Relaxed crystal structures

Cs2PbBr6 (Fm-3m), relaxed in HSEsol:
{"group": "Fm-3m", "cell": {"a": 10.903}, "sites": [["Cs", "8c", 0.25, 0.25, 0.25], ["Pb", "4a", 0, 0, 0], ["Br", "24e", 0.2458, 0, 0]]}

CsSnBr3 (Pm-3m), relaxed in HSEsol:
{"group": "Pm-3m", "cell": {"a": 5.771}, "sites": [["Cs", "1b", 0.5, 0.5, 0.5], ["Sn", "1a", 0, 0, 0], ["Br", "3d", 0.5, 0, 0]]}

CsAuBr3 (I4/mmm), relaxed in HSEsol:
{"group": "I4/mmm", "cell": {"a": 7.724, "c": 11.403}, "sites": [["Cs", "4d", 0, 0.5, 0.25], ["Au", "2a", 0, 0, 0], ["Au", "2b", 0, 0, 0.5], ["Br", "8h", 0.2241, 0.2241, 0], ["Br", "4e", 0, 0, 0.2883]]}

CsTlBr3 (Fm-3m), relaxed in HSEsol:
{"group": "Fm-3m", "cell": {"a": 11.548}, "sites": [["Cs", "8c", 0.25, 0.25, 0.25], ["Tl", "4a", 0, 0, 0], ["Tl", "4b", 0.5, 0.5, 0.5], ["Br", "24e", 0.2362, 0, 0]]}

CsNbBr6 (R-3m), relaxed in HSEsol:
{"group": "R-3m", "cell": {"a": 7.253, "c": 19.739}, "sites": [["Cs", "3b", 0, 0, 0.5], ["Nb", "3a", 0, 0, 0], ["Br", "18h", 0.8374, 0.1626, 0.073]]}

CsBr7 (R-3m), relaxed in HSEsol:
{"group": "R-3m", "cell": {"a": 9.172, "c": 19.466}, "sites": [["Cs", "3b", 0, 0, 0.5], ["Br", "3a", 0, 0, 0], ["Br", "18h", 0.8703, 0.1297, 0.1147]]}
